Relaxed structures: P-4m2 InGaSb2(112) [zincblende (110)] on Pmmm KAuO2(010)

2 cells of InGaSb2(112) on 6 of KAuO2(010), with [1-10] along [100]; the film is strained by −2.8% and −3.8% in the plane and +2.6% along its normal. The learned potential PET-MAD placed the film on the substrate, for up to three pairs of terminations. DFT then relaxed up to 6 Å on each side of the interface, with the rest of the substrate held and the rest of the film rigid, and the same atoms of each slab alone.

The interface (42 Au, 20 Ga, 20 In, 42 K, 84 O and 40 Sb atoms), relaxed in r2SCAN+rVV10:
248
Lattice="-6.0499 0 0 0 -17.4177 0 0 0 60.48" pbc="T T F"
K -6.045 -11.615 6.556
K -6.045 -5.809 6.556
K -6.045 -0.003 6.556
O -4.54 -15.838 8.075
O -1.503 -15.838 8.079
Au -6.046 -14.514 8.124
Au -3.022 -14.515 8.065
O -4.539 -13.192 8.078
O -1.505 -13.193 8.082
O -4.54 -10.032 8.075
O -1.503 -10.032 8.079
Au -6.046 -8.709 8.124
Au -3.022 -8.709 8.065
O -4.539 -7.386 8.078
O -1.505 -7.387 8.082
O -4.54 -4.226 8.075
O -1.503 -4.226 8.079
Au -6.046 -2.903 8.124
Au -3.022 -2.903 8.065
O -4.539 -1.58 8.078
O -1.505 -1.581 8.082
K -3.022 -11.611 9.726
K -3.022 -5.805 9.726
K -3.022 0.001 9.726
K -6.047 -11.611 9.91
K -6.047 -5.805 9.91
K -6.047 0.001 9.91
O -4.537 -15.842 11.609
O -1.513 -15.842 11.609
Au -3.024 -14.514 11.614
Au 0 -14.514 11.61
O -4.538 -13.186 11.609
O -1.513 -13.185 11.609
O -4.537 -10.036 11.609
O -1.513 -10.037 11.609
Au -3.024 -8.708 11.614
Au 0 -8.708 11.61
O -4.538 -7.38 11.609
O -1.513 -7.379 11.609
O -4.537 -4.23 11.609
O -1.513 -4.231 11.609
Au -3.024 -2.902 11.614
Au 0 -2.902 11.61
O -4.538 -1.574 11.609
O -1.513 -1.573 11.609
K -3.025 -11.612 13.36
K 0 -11.612 13.36
K -3.025 -5.806 13.36
K 0 -5.806 13.36
K -3.025 0 13.36
K 0 0 13.36
O -4.537 -15.85 15.119
O -1.512 -15.85 15.119
Au -3.025 -14.515 15.119
Au 0 -14.515 15.119
O -4.537 -13.179 15.119
O -1.512 -13.179 15.119
O -4.537 -10.044 15.119
O -1.512 -10.044 15.119
Au -3.025 -8.709 15.119
Au 0 -8.709 15.119
O -4.537 -7.373 15.119
O -1.512 -7.373 15.119
O -4.537 -4.238 15.119
O -1.512 -4.238 15.119
Au -3.025 -2.903 15.119
Au 0 -2.903 15.119
O -4.537 -1.568 15.119
O -1.512 -1.568 15.119
K -3.025 -11.612 16.879
K 0 -11.612 16.879
K -3.025 -5.806 16.879
K 0 -5.806 16.879
K -3.025 0 16.879
K 0 0 16.879
O -4.537 -15.85 18.639
O -1.512 -15.85 18.639
Au -3.025 -14.515 18.639
Au 0 -14.515 18.639
O -4.537 -13.179 18.639
O -1.512 -13.179 18.639
O -4.537 -10.044 18.639
O -1.512 -10.044 18.639
Au -3.025 -8.709 18.639
Au 0 -8.709 18.639
O -4.537 -7.373 18.639
O -1.512 -7.373 18.639
O -4.537 -4.238 18.639
O -1.512 -4.238 18.639
Au -3.025 -2.903 18.639
Au 0 -2.903 18.639
O -4.537 -1.568 18.639
O -1.512 -1.568 18.639
K -3.025 -11.612 20.398
K 0 -11.612 20.398
K -3.025 -5.806 20.398
K 0 -5.806 20.398
K -3.025 0 20.398
K 0 0 20.398
O -4.537 -15.85 22.158
O -1.512 -15.85 22.158
Au -3.025 -14.515 22.158
Au 0 -14.515 22.158
O -4.537 -13.179 22.158
O -1.512 -13.179 22.158
O -4.537 -10.044 22.158
O -1.512 -10.044 22.158
Au -3.025 -8.709 22.158
Au 0 -8.709 22.158
O -4.537 -7.373 22.158
O -1.512 -7.373 22.158
O -4.537 -4.238 22.158
O -1.512 -4.238 22.158
Au -3.025 -2.903 22.158
Au 0 -2.903 22.158
O -4.537 -1.568 22.158
O -1.512 -1.568 22.158
K -3.025 -11.612 23.918
K 0 -11.612 23.918
K -3.025 -5.806 23.918
K 0 -5.806 23.918
K -3.025 0 23.918
K 0 0 23.918
O -4.545 -15.843 25.652
O -1.518 -15.843 25.69
Au -3.032 -14.514 25.671
Au -0.006 -14.514 25.677
O -4.545 -13.185 25.656
O -1.518 -13.184 25.692
O -4.546 -10.036 25.67
O -1.519 -10.036 25.703
Au -3.033 -8.707 25.677
Au -0.007 -8.707 25.682
O -4.546 -7.379 25.654
O -1.519 -7.378 25.689
O -4.548 -4.232 25.658
O -1.521 -4.232 25.678
Au -3.035 -2.904 25.67
Au -0.009 -2.904 25.675
O -4.548 -1.576 25.667
O -1.521 -1.576 25.687
K -3.036 -11.608 27.342
K -3.048 -0.01 27.343
K -3.048 -5.798 27.351
K -0.014 -11.601 27.567
K -0.034 -5.8 27.55
K -0.034 -0.013 27.552
O -4.513 -15.83 29.066
Au -3.001 -14.519 29.129
O -4.51 -13.202 29.083
O -4.51 -7.394 29.083
O -4.59 -4.217 29.124
O -1.496 -15.838 29.244
Au -6.028 -14.515 29.165
O -1.494 -13.202 29.238
O -4.511 -10.025 29.154
Au -6.027 -8.707 29.204
Au -3.001 -8.707 29.176
O -1.577 -4.221 29.22
Au -3.082 -2.898 29.168
Au -0.061 -2.901 29.203
O -4.594 -1.582 29.168
O -1.492 -10.021 29.315
O -1.498 -7.384 29.254
O -1.575 -1.579 29.271
K -3.046 -11.649 30.638
K -3.174 -17.396 30.656
K -3.147 -5.788 30.682
Sb -0.021 -16.094 32.325
Sb -6.014 -7.353 32.338
Sb -5.838 -11.987 32.635
Sb -5.623 -3.276 32.626
In -1.164 -9.659 33.263
Ga -1.222 -14.036 33.381
In -1.043 -1.057 33.351
Ga -1.032 -5.262 33.489
In -4.789 -16.249 34.897
In -4.759 -7.481 34.917
Sb -3.172 -13.981 35.11
Ga -4.708 -11.828 35.063
Sb -3.071 -5.26 35.128
Ga -4.618 -3.128 35.107
Sb -3.116 -9.724 35.24
Sb -3.061 -1.015 35.263
Sb -0.082 -11.802 37.321
Sb -0.057 -3.088 37.325
Ga -1.606 -9.664 37.443
Sb -6.033 -16.296 37.455
In -1.64 -14.088 37.452
Sb -6.031 -7.6 37.458
In -1.601 -5.377 37.49
Ga -1.582 -0.949 37.469
Sb -3.088 -9.633 39.633
Sb -3.088 -0.924 39.633
Ga -4.632 -16.23 39.726
In -4.686 -11.874 39.727
Ga -4.632 -7.521 39.726
In -4.686 -3.166 39.727
Sb -3.09 -14.119 39.82
Sb -3.09 -5.41 39.82
Sb -0.063 -16.2 41.931
Sb -0.063 -7.491 41.931
Ga -1.607 -14.088 42.024
In -1.661 -9.732 42.025
Ga -1.607 -5.379 42.024
In -1.661 -1.024 42.025
Sb -0.065 -11.977 42.119
Sb -0.065 -3.268 42.119
Sb -3.088 -14.058 44.229
Sb -3.088 -5.349 44.229
In -4.686 -16.299 44.324
Ga -4.632 -11.946 44.322
In -4.686 -7.59 44.324
Ga -4.632 -3.237 44.322
Sb -3.09 -9.835 44.417
Sb -3.09 -1.126 44.417
Sb -0.063 -11.916 46.528
Sb -0.063 -3.207 46.528
In -1.661 -14.157 46.622
Ga -1.607 -9.804 46.621
In -1.661 -5.449 46.622
Ga -1.607 -1.095 46.621
Sb -0.065 -16.402 46.715
Sb -0.065 -7.693 46.715
Sb -3.088 -9.774 48.826
Sb -3.088 -1.065 48.826
Ga -4.632 -16.371 48.919
In -4.686 -12.015 48.92
Ga -4.632 -7.662 48.919
In -4.686 -3.307 48.92
Sb -3.09 -14.26 49.014
Sb -3.09 -5.551 49.014
Sb -0.106 -16.318 51.071
Sb -0.106 -7.609 51.071
Ga -1.66 -14.211 51.281
Sb -0.113 -12.089 51.266
In -1.756 -9.84 51.328
Ga -1.66 -5.502 51.281
Sb -0.113 -3.38 51.266
In -1.756 -1.131 51.328
In -4.213 -16.363 53.029
Ga -4.189 -12.065 52.973
In -4.213 -7.655 53.029
Ga -4.189 -3.356 52.973
Sb -2.758 -14.113 53.717
Sb -2.758 -5.404 53.717
Sb -2.972 -9.966 53.91
Sb -2.972 -1.257 53.91

The strained slab of P-4m2 InGaSb2(112) [zincblende (110)] alone (20 Ga, 20 In and 40 Sb atoms), relaxed in r2SCAN+rVV10:
80
Lattice="-6.0499 0 0 0 -17.4177 0 0 0 34.56" pbc="T T F"
Sb -6.002 -16.096 6.516
Sb -6.002 -7.387 6.516
Sb -5.72 -11.968 6.751
Sb -5.72 -3.259 6.751
In -1.15 -9.719 7.417
In -1.15 -1.01 7.417
Ga -1.141 -13.995 7.503
Ga -1.141 -5.286 7.503
In -4.726 -16.224 9.057
In -4.726 -7.515 9.057
Sb -3.103 -13.969 9.231
Ga -4.654 -11.842 9.194
Sb -3.103 -5.26 9.231
Ga -4.654 -3.133 9.194
Sb -3.084 -9.742 9.395
Sb -3.084 -1.033 9.395
Sb -0.058 -11.815 11.435
Sb -0.058 -3.106 11.435
Sb -6.038 -16.308 11.576
In -1.622 -14.089 11.587
Ga -1.581 -9.68 11.582
Sb -6.038 -7.599 11.576
In -1.622 -5.38 11.587
Ga -1.581 -0.971 11.582
Sb -3.083 -9.654 13.749
Sb -3.083 -0.945 13.749
Ga -4.627 -16.251 13.842
In -4.681 -11.895 13.843
Ga -4.627 -7.542 13.842
In -4.681 -3.187 13.843
Sb -3.084 -14.139 13.936
Sb -3.084 -5.431 13.936
Sb -0.058 -16.221 16.047
Sb -0.058 -7.512 16.047
Ga -1.602 -14.109 16.14
In -1.656 -9.753 16.142
Ga -1.602 -5.4 16.14
In -1.656 -1.044 16.142
Sb -0.06 -11.998 16.235
Sb -0.06 -3.289 16.235
Sb -3.083 -14.079 18.345
Sb -3.083 -5.37 18.345
In -4.681 -16.32 18.44
Ga -4.627 -11.967 18.439
In -4.681 -7.611 18.44
Ga -4.627 -3.258 18.439
Sb -3.084 -9.855 18.533
Sb -3.084 -1.147 18.533
Sb -0.058 -11.937 20.644
Sb -0.058 -3.228 20.644
In -1.656 -14.178 20.738
Ga -1.602 -9.825 20.737
In -1.656 -5.469 20.738
Ga -1.602 -1.116 20.737
Sb -0.06 -16.422 20.831
Sb -0.06 -7.713 20.831
Sb -3.083 -9.795 22.942
Sb -3.083 -1.086 22.942
Ga -4.627 -16.392 23.035
In -4.681 -12.036 23.037
Ga -4.627 -7.683 23.035
In -4.681 -3.327 23.037
Sb -3.084 -14.28 23.13
Sb -3.084 -5.572 23.13
Sb -0.101 -16.338 25.187
Sb -0.101 -7.63 25.187
Ga -1.655 -14.232 25.397
Sb -0.108 -12.11 25.382
In -1.751 -9.861 25.444
Ga -1.655 -5.523 25.397
Sb -0.108 -3.401 25.382
In -1.751 -1.152 25.444
In -4.208 -16.384 27.145
Ga -4.184 -12.086 27.089
In -4.208 -7.675 27.145
Ga -4.184 -3.377 27.089
Sb -2.753 -14.134 27.833
Sb -2.753 -5.425 27.833
Sb -2.967 -9.987 28.027
Sb -2.967 -1.278 28.027
